Relaxed structures from a DFT study of Zr on Ga's site at the intrinsic stacking fault on (111) in GaP (F-43m)

They can include metastable forms, forms that only their symmetry keeps from distorting, and reference structures, such as a clean host or a free molecule. Many lattices were held, and may come from another functional. Learned potentials proposed many of the starting structures, and made any amorphous part.

A periodic cell with the fault and a point defect at one site (95 Ga, 96 P and 1 Zr atoms, charge +1), relaxed in r2SCAN:
192
Lattice="11.5961 -6.695 0 0 13.3901 0 0 0 25.2799" pbc="T T T"
Ga 5.807 -3.352 0
Ga 9.66 -3.344 -0.002
Ga 3.913 -0.027 0.032
Ga 7.74 -0.003 0
Ga 9.657 3.343 0
Ga 1.934 3.401 0.032
Ga 5.804 3.351 -0.002
Ga 0.001 6.705 0
Ga 3.868 6.704 0
Ga 7.724 6.692 -0.001
Ga 11.551 6.669 0.032
Ga 1.934 10.037 -0.002
P 5.801 -3.349 2.36
P 9.662 -3.347 2.357
P 3.876 -0.006 2.382
P 7.734 -0.001 2.36
P 5.8 3.349 2.358
P 9.662 3.346 2.36
P 1.933 3.359 2.382
P 0 6.698 2.36
P 3.866 6.698 2.36
P 7.729 6.694 2.36
P 11.587 6.689 2.382
P 1.933 10.041 2.358
Ga 7.732 -4.465 3.151
Ga 11.591 -4.46 3.152
Ga 5.811 -1.123 3.162
Ga 9.666 -1.115 3.151
Ga 3.871 2.235 3.153
Ga 7.731 2.23 3.151
Ga 1.934 5.593 3.161
Ga 5.797 5.58 3.15
Ga 9.652 5.573 3.162
Ga -0.001 8.928 3.151
Ga 3.867 8.928 3.151
Ga 1.933 12.268 3.153
P 7.731 -4.464 5.512
P 1.933 -1.117 5.513
P 5.802 -1.118 5.519
P 9.664 -1.116 5.512
P -0.001 2.232 5.513
P 3.866 2.232 5.513
P 7.731 2.231 5.512
P 1.933 5.583 5.519
P 5.798 5.579 5.512
P 9.66 5.577 5.519
P 0 8.927 5.512
P 3.866 8.927 5.512
Ga 9.662 -5.579 6.301
Ga 3.866 -2.232 6.3
Ga 7.735 -2.233 6.303
Ga 1.933 1.116 6.298
Ga 5.799 1.116 6.301
Ga 9.664 1.116 6.299
Ga 0 4.464 6.301
Ga 3.866 4.464 6.301
Ga 7.728 4.462 6.302
Ga 1.933 7.815 6.303
Ga 5.798 7.811 6.299
Ga 0 11.157 6.301
P 9.663 -5.579 8.662
P 3.865 -2.232 8.662
P 7.732 -2.232 8.664
P 1.933 1.116 8.661
P 5.798 1.116 8.662
P 9.663 1.116 8.661
P 0 4.463 8.662
P 3.865 4.464 8.662
P 7.73 4.463 8.664
P 1.933 7.812 8.664
P 5.798 7.811 8.661
P 0 11.158 8.663
Ga 5.798 -3.348 9.451
Ga 9.664 -3.348 9.454
Ga 0 0 9.451
Ga 3.865 0 9.451
Ga 7.731 0 9.452
Ga 1.933 3.347 9.451
Ga 5.798 3.347 9.453
Ga 9.663 3.347 9.452
Ga 0 6.695 9.451
Ga 3.866 6.695 9.452
Ga 7.73 6.695 9.452
Ga 1.933 10.043 9.454
P 9.663 -3.347 11.83
P 0 0 11.828
P 3.865 0 11.828
P 7.731 0.001 11.828
P 1.933 3.347 11.828
P 5.799 3.348 11.829
P 9.664 3.346 11.828
P -0.001 6.695 11.828
P 3.867 6.695 11.828
P 7.73 6.696 11.828
P 1.933 10.041 11.829
P 5.798 10.041 11.828
Ga 9.663 -5.58 12.617
Ga 3.865 -2.232 12.617
Ga 7.729 -2.231 12.616
Ga 1.933 1.115 12.618
Ga 5.798 1.115 12.617
Ga 9.663 1.115 12.62
Ga 0 4.463 12.617
Ga 3.865 4.463 12.617
Ga 7.733 4.464 12.615
Ga 1.933 7.808 12.616
Ga 5.798 7.81 12.62
Ga 0 11.158 12.617
P 9.662 -5.579 14.996
P 7.726 -2.229 14.994
P 1.933 1.116 14.997
P 5.8 1.116 14.996
P 9.664 1.115 15
P -0.001 4.464 14.996
P 3.867 4.464 14.996
P 7.737 4.466 14.993
P 1.933 7.804 14.994
P 5.799 7.81 15
P 0 11.156 14.995
P 3.866 11.156 14.996
Ga 5.798 -3.348 15.784
Ga 9.658 -3.344 15.769
Ga 3.868 -0.002 15.774
Ga 7.732 0.001 15.783
Ga 1.933 3.35 15.774
Ga 9.665 3.347 15.783
Ga 5.805 3.351 15.767
Ga 0 6.694 15.784
Ga 3.867 6.694 15.783
Ga 7.731 6.695 15.783
Ga 11.594 6.693 15.773
Ga 1.933 10.035 15.768
P 9.647 -3.338 18.137
P 3.872 -0.004 18.147
P 1.933 3.355 18.147
P 5.816 3.357 18.135
P 11.589 6.691 18.147
P 1.933 10.022 18.136
P 5.799 -3.348 18.154
P 7.732 0 18.154
P 9.664 3.346 18.154
P 0 6.695 18.155
P 3.866 6.696 18.154
P 7.731 6.695 18.154
Ga 11.58 -4.454 18.88
Ga 5.805 -1.119 18.94
Ga 9.665 -1.112 18.94
Ga 3.883 2.241 18.879
Ga 7.735 2.228 18.939
Ga 11.593 2.231 18.94
Ga 1.934 5.587 18.94
Ga 5.798 5.583 18.939
Ga 9.657 5.575 18.939
Ga 3.87 8.926 18.939
Ga 7.728 8.924 18.94
Ga 1.933 12.255 18.879
P 11.482 -4.397 21.268
P 5.806 -1.12 21.312
P 9.65 -1.102 21.311
P 7.75 2.237 21.311
P 11.593 2.213 21.311
P 3.981 2.298 21.266
P 1.933 5.589 21.312
P 5.813 5.593 21.311
P 9.656 5.575 21.311
P 3.871 8.908 21.311
P 7.712 8.933 21.311
P 1.934 12.142 21.266
Ga 7.736 -2.234 22.117
Ga 11.583 -2.171 22.123
Zr 1.933 1.115 22.11
Ga 5.858 1.098 22.124
Ga 9.664 1.116 22.118
Ga 11.552 4.422 22.123
Ga 3.88 4.523 22.124
Ga 7.727 4.461 22.117
Ga 1.934 7.816 22.117
Ga 5.799 7.81 22.118
Ga 9.605 7.793 22.123
Ga 3.911 11.116 22.123
P 7.732 -2.231 24.48
P 11.592 -2.224 24.484
P 5.808 1.117 24.485
P 9.665 1.117 24.481
P 3.872 4.471 24.484
P 7.732 4.464 24.479
P 11.594 4.455 24.484
P 1.934 7.812 24.48
P 5.799 7.811 24.481
P 9.655 7.813 24.484
P 3.87 11.15 24.484
P 1.934 1.116 24.619

A periodic cell with the fault and a point defect at one site (95 Ga, 96 P and 1 Zr atoms, charge +1), relaxed in r2SCAN:
192
Lattice="11.5961 -6.695 0 0 13.3901 0 0 0 25.2799" pbc="T T T"
Ga 9.647 -3.286 -0.001
Ga 3.923 -0.017 -0.001
Ga 9.617 3.306 -0.001
Ga 1.946 3.409 -0.001
Ga 7.67 6.679 -0.001
Ga 1.976 10 -0.001
P 5.796 -3.346 2.356
P 9.656 -3.34 2.36
P 3.873 0.003 2.36
P 7.73 0.001 2.356
P 11.595 0 2.356
P 5.798 3.349 2.356
P 9.66 3.34 2.36
P 1.937 3.355 2.36
P 3.864 6.696 2.356
P 7.721 6.698 2.36
P 1.934 10.035 2.36
P -0.001 0.001 2.498
Ga 7.724 -4.459 3.154
Ga 1.979 -1.142 3.189
Ga 5.804 -1.117 3.155
Ga 9.661 -1.107 3.155
Ga 3.87 2.236 3.155
Ga 7.724 2.228 3.155
Ga -0.001 2.287 3.189
Ga 1.933 5.588 3.155
Ga 5.79 5.578 3.155
Ga 9.616 5.553 3.189
Ga -0.001 8.922 3.154
Ga 3.871 8.923 3.155
P 7.729 -4.461 5.514
P 1.943 -1.121 5.538
P 5.8 -1.116 5.516
P 9.663 -1.112 5.516
P 0 2.245 5.538
P 3.866 2.234 5.514
P 7.729 2.232 5.516
P 1.932 5.583 5.516
P 5.796 5.579 5.516
P 9.653 5.574 5.538
P 0 8.926 5.514
P 3.867 8.927 5.516
Ga 9.658 -5.575 6.308
Ga 3.878 -2.238 6.317
Ga 7.732 -2.229 6.306
Ga 1.938 1.12 6.308
Ga 5.798 1.115 6.306
Ga 9.662 1.118 6.306
Ga 0 4.479 6.317
Ga 3.863 4.466 6.306
Ga 7.718 4.457 6.317
Ga 1.934 7.813 6.306
Ga 5.798 7.81 6.306
Ga 0 11.153 6.308
P 9.664 -5.578 8.668
P 3.869 -2.232 8.674
P 7.732 -2.231 8.666
P 1.934 1.117 8.668
P 5.799 1.116 8.666
P 9.664 1.117 8.666
P 0.001 4.468 8.674
P 3.866 4.464 8.666
P 7.728 4.463 8.674
P 1.934 7.812 8.666
P 5.799 7.812 8.666
P 0.001 11.159 8.668
Ga 5.802 -3.348 9.463
Ga 9.664 -3.346 9.461
Ga 0.001 0.001 9.459
Ga 3.867 0.001 9.461
Ga 7.732 0.001 9.459
Ga 1.934 3.349 9.461
Ga 5.796 3.347 9.463
Ga 9.664 3.348 9.46
Ga 0.001 6.7 9.463
Ga 3.866 6.696 9.459
Ga 7.731 6.696 9.461
Ga 1.934 10.043 9.461
P 5.801 -3.348 11.836
P 9.664 -3.347 11.834
P 0.001 0.001 11.833
P 3.867 0.001 11.834
P 7.732 0.001 11.833
P 1.934 3.348 11.834
P 5.798 3.347 11.836
P 9.665 3.348 11.834
P 0.001 6.697 11.836
P 3.867 6.696 11.833
P 7.732 6.696 11.834
P 1.933 10.043 11.834
Ga 9.665 -5.579 12.626
Ga 3.866 -2.231 12.624
Ga 7.732 -2.231 12.627
Ga 1.934 1.116 12.626
Ga 5.799 1.115 12.627
Ga 9.664 1.117 12.627
Ga 0.001 4.464 12.624
Ga 3.866 4.465 12.627
Ga 7.732 4.464 12.624
Ga 1.935 7.812 12.627
Ga 5.799 7.81 12.627
Ga 0.001 11.159 12.626
P 9.664 -5.579 15.002
P 3.865 -2.231 14.999
P 7.732 -2.231 15.003
P 1.934 1.116 15.002
P 5.8 1.116 15.002
P 9.664 1.116 15.002
P 0.001 4.463 14.999
P 3.867 4.465 15.003
P 7.733 4.464 14.999
P 1.934 7.811 15.002
P 5.798 7.811 15.003
P 0.001 11.159 15.002
Ga 5.797 -3.346 15.784
Ga 9.665 -3.346 15.785
Ga 0.001 0 15.787
Ga 3.867 0 15.785
Ga 7.732 0.001 15.789
Ga 1.934 3.349 15.785
Ga 5.801 3.349 15.784
Ga 9.664 3.348 15.785
Ga 0.001 6.693 15.784
Ga 3.866 6.696 15.788
Ga 7.731 6.695 15.785
Ga 1.934 10.043 15.785
P 5.792 -3.344 18.15
P 9.662 -3.346 18.153
P 0 0 18.156
P 3.867 0.001 18.153
P 7.731 0 18.157
P 1.934 3.349 18.153
P 9.663 3.346 18.153
P 5.804 3.351 18.151
P 0 6.689 18.151
P 3.865 6.695 18.157
P 7.729 6.696 18.153
P 1.933 10.041 18.153
Ga 7.725 -4.46 18.923
Ga 1.936 -1.117 18.929
Ga 5.798 -1.115 18.938
Ga 9.663 -1.116 18.938
Ga 0 2.235 18.929
Ga 3.871 2.235 18.923
Ga 7.731 2.231 18.938
Ga 1.934 5.579 18.938
Ga 5.798 5.58 18.938
Ga 9.661 5.578 18.929
Ga 0 8.92 18.923
Ga 3.865 8.926 18.938
P 7.713 -4.453 21.292
P 1.938 -1.119 21.304
P 5.797 -1.115 21.31
P 9.662 -1.115 21.31
P -0.001 2.24 21.303
P 3.881 2.242 21.292
P 7.73 2.232 21.31
P 1.932 5.58 21.31
P 5.797 5.58 21.31
P 9.656 5.576 21.303
P -0.001 8.907 21.292
P 3.864 8.926 21.31
Ga 9.646 -5.569 22.036
Ga 1.949 1.126 22.036
Ga -0.001 11.14 22.036
Ga 3.871 -2.235 22.097
Ga 7.731 -2.227 22.097
Ga 5.8 1.113 22.096
Ga 9.658 1.115 22.096
Ga -0.001 4.471 22.097
Ga 3.863 4.468 22.096
Ga 7.723 4.46 22.097
Ga 1.936 7.81 22.096
Ga 5.794 7.808 22.096
P 9.548 -5.513 24.424
P 2.046 1.183 24.424
P 11.595 4.332 24.424
P 3.871 -2.235 24.469
P 7.715 -2.217 24.468
P 11.595 -2.223 24.469
P 5.816 1.123 24.468
P 9.658 1.097 24.468
P 3.879 4.478 24.468
P 7.722 4.46 24.469
P 1.936 7.792 24.468
P 5.778 7.818 24.468
Ga 5.801 -3.349 25.273
Zr 0 0.001 25.268
Ga 7.729 0.001 25.274
Ga 11.595 0.006 25.273
Ga 5.792 3.346 25.273
Ga 3.864 6.696 25.274
